Relaxed surfaces of SnSiO4 (I41/amd)

Miller indices refer to the conventional cell with roughly a = 6.5 Å, c = 6.0 Å. A slab's termination, or an adsorbate's site, needn't be the most stable one. Unless it was free, the lattice is the bulk crystal's, which may come from another functional.

A (100) slab (32 O, 8 Si and 8 Sn atoms), relaxed in r2SCAN:
48
Lattice="6.0644 0 0 0 6.4691 0 0 0 26.395" pbc="T T F"
O 0.474 1.617 7.149
O 5.59 4.852 7.149
O 4.161 0.448 8.205
Si 5.334 1.617 8.227
O 4.161 2.787 8.205
O 1.904 3.682 8.205
Si 0.731 4.852 8.227
O 1.904 6.021 8.205
Sn 2.158 1.617 8.386
Sn 3.906 4.852 8.386
O 0.266 1.617 9.568
O 5.799 4.852 9.568
O 2.684 1.617 10.367
O 3.38 4.852 10.367
O 4.874 0.407 11.586
Sn 0.731 1.617 11.586
Si 3.784 1.617 11.575
O 4.874 2.827 11.586
O 1.19 3.642 11.586
Si 2.281 4.852 11.575
Sn 5.333 4.852 11.586
O 1.19 6.062 11.586
O 2.692 1.617 12.781
O 3.372 4.852 12.781
O 0.34 1.617 13.614
O 5.724 4.852 13.614
O 4.222 0.407 14.809
Sn 2.301 1.617 14.809
Si 5.313 1.617 14.82
O 4.222 2.827 14.809
O 1.842 3.642 14.809
Si 0.752 4.852 14.82
Sn 3.763 4.852 14.809
O 1.842 6.062 14.809
O 0.348 1.617 16.028
O 5.717 4.852 16.028
O 2.766 1.617 16.827
O 3.298 4.852 16.827
Sn 0.874 1.617 18.009
Sn 5.19 4.852 18.009
O 4.936 0.448 18.19
Si 3.763 1.617 18.168
O 4.936 2.787 18.19
O 1.128 3.682 18.19
Si 2.302 4.852 18.168
O 1.128 6.021 18.19
O 2.558 1.617 19.246
O 3.506 4.852 19.246

A (101) slab (48 O, 12 Si and 12 Sn atoms), relaxed in r2SCAN:
72
Lattice="5.488 0 0 -2.1374 10.4522 0 0 0 26.4469" pbc="T T F"
O -0.443 9.718 6.704
O 2.863 1.734 6.865
O 2.2 10.086 6.917
O 0.617 4.813 7.189
O -0.99 6.877 7.193
Sn 3.514 8.643 7.213
Si 2.876 0.158 7.393
Sn 1.884 3.314 7.446
O 1.909 7.5 7.736
O 0.266 2.119 7.806
Si -0.665 5.491 7.925
O 3.477 4.471 8.064
O 2.655 0.087 9.046
Si 2.109 7.584 9.306
Si 0.336 2.231 9.378
O 3.456 8.59 9.371
O 1.701 3.186 9.543
O -0.513 5.578 9.623
O 2.254 6.161 10.104
O 0.355 0.843 10.245
O 4.509 2.785 10.173
O 0.816 8.077 10.179
Sn 3.238 4.378 10.348
Sn -0.593 9.586 10.454
Sn 0.456 6.315 11.402
Sn 4.386 1.221 11.743
O 1.51 4.597 11.876
O -0.922 7.824 11.893
O 2.938 2.652 12.017
O 4.263 5.044 12.018
O 3.203 9.802 12.04
O 0.502 10.419 12.008
O 1.931 7.406 12.57
O 0.317 2.264 12.686
Si 1.618 3.219 12.733
Si 3.256 8.337 12.709
Si 4.303 5.099 13.666
O 0.115 6.053 13.713
Si 0.527 10.432 13.69
O 3.989 0.911 13.829
O 1.657 3.274 14.38
O 2.982 5.665 14.382
O 3.281 8.351 14.39
O 0.58 8.968 14.359
O 1.355 0.493 14.506
O 4.411 3.72 14.523
Sn 1.534 7.096 14.656
Sn -0.024 2.003 14.997
Sn -1.112 9.184 15.945
Sn 2.682 3.939 16.051
O 5.105 0.241 16.219
O 1.412 5.532 16.225
O 0.077 7.475 16.154
O 3.667 2.156 16.294
O 0.946 2.739 16.776
O 4.22 5.131 16.856
Si 0.096 6.086 17.02
O 0.327 10.179 17.028
Si 3.811 0.733 17.093
O 3.265 8.23 17.352
O 2.443 3.846 18.335
Si 1.098 2.826 18.474
O 0.167 6.198 18.593
O 4.012 0.817 18.662
Sn 4.037 5.003 18.953
Si 3.044 8.159 19.006
O 1.422 1.44 19.206
O -0.185 3.504 19.21
Sn 0.269 10.127 19.186
O 3.058 6.584 19.534
O 1.583 8.683 19.482
O -1.262 9.051 19.695

A (310) slab (40 O, 10 Si and 10 Sn atoms), relaxed in r2SCAN:
60
Lattice="6.0644 0 0 -3.0322 10.2285 0 0 0 25.7733" pbc="T T F"
O 2.209 9.649 7.246
O 1.842 0.396 7.546
O 3.347 6.191 8.126
Sn 0.439 9.58 8.249
Si -2.471 9.77 8.17
O -1.403 8.469 8.49
O 0.946 7.615 8.724
Si 2.169 6.55 9.161
O 2.523 3.088 9.276
Sn -1.045 6.613 9.331
O 2.869 10.192 9.545
O 1.063 5.421 9.577
O -1.212 4.641 9.805
O 3.268 0.09 10.11
Si 3.74 3.521 10.252
Sn 0.862 3.575 10.434
O 3.184 7.015 10.419
O 4.947 2.422 10.565
O 1.166 1.665 11.171
O -0.423 7.271 11.203
Si 2.262 0.473 11.335
Sn 5.339 0.532 11.378
O 2.784 3.99 11.522
O -1.843 9.571 11.809
O 1.789 8.81 11.93
O 0.33 4.261 12.26
Si 0.715 7.65 12.331
Sn 3.699 7.652 12.341
O 3.435 0.894 12.398
O 1.826 6.511 12.72
O 4.239 5.763 13.053
O 5.661 1.151 13.375
Si -0.715 4.624 13.442
Sn 2.365 4.622 13.432
O -0.33 8.013 13.513
O 4.275 3.464 13.843
O 1.843 2.703 13.964
O 3.28 8.284 14.251
Sn 3.758 1.514 14.395
Si 0.771 1.573 14.439
O 1.866 0.381 14.603
O 0.423 5.004 14.57
O 1.118 9.852 15.208
Sn -0.862 8.699 15.339
O 2.88 5.26 15.354
Si 2.325 8.753 15.521
O -0.236 1.956 15.663
O 1.212 7.634 15.968
O 3.196 2.082 16.229
O -1.063 6.853 16.196
Sn 1.045 5.661 16.442
O -2.523 9.186 16.497
Si 3.895 5.724 16.612
O -0.946 4.659 17.05
O 1.403 3.805 17.284
Sn -0.439 2.694 17.524
Si 2.471 2.504 17.603
O 2.718 6.083 17.647
O 1.19 1.649 18.228
O 3.856 2.625 18.528

A (110) slab (24 O, 6 Si and 6 Sn atoms), relaxed in r2SCAN:
36
Lattice="5.488 0 0 -2.1374 5.0547 0 0 0 27.4209" pbc="T T F"
O -0.07 3.006 7.02
O 2.352 4.576 7.02
Si 1.141 3.791 7.869
Sn -0.534 1.264 8.039
O 3.009 0.1 8.791
O 1.41 2.427 8.791
O 0.382 0.126 9.447
O 4.037 2.401 9.447
Sn 2.21 1.264 10.281
Si -1.603 3.791 10.287
O 2.583 3.336 11.146
O -0.301 4.246 11.146
O 3.646 0.81 11.707
O 0.774 1.717 11.707
Si -0.534 1.264 12.567
Sn 1.141 3.791 12.564
O -0.646 2.645 13.421
O 2.928 4.937 13.421
O 2.098 2.645 14
O 0.184 4.937 14
Si 2.21 1.264 14.854
Sn -1.603 3.791 14.856
O 0.902 0.81 15.714
O 3.518 1.717 15.714
O -0.161 3.336 16.275
O 2.443 4.246 16.275
Sn -0.534 1.264 17.14
Si 1.141 3.791 17.134
O 3.126 0.126 17.974
O 1.293 2.401 17.974
O 0.265 0.1 18.63
O 4.154 2.427 18.63
Sn 2.21 1.264 19.382
Si -1.603 3.791 19.552
O 2.674 3.006 20.401
O -0.392 4.576 20.401
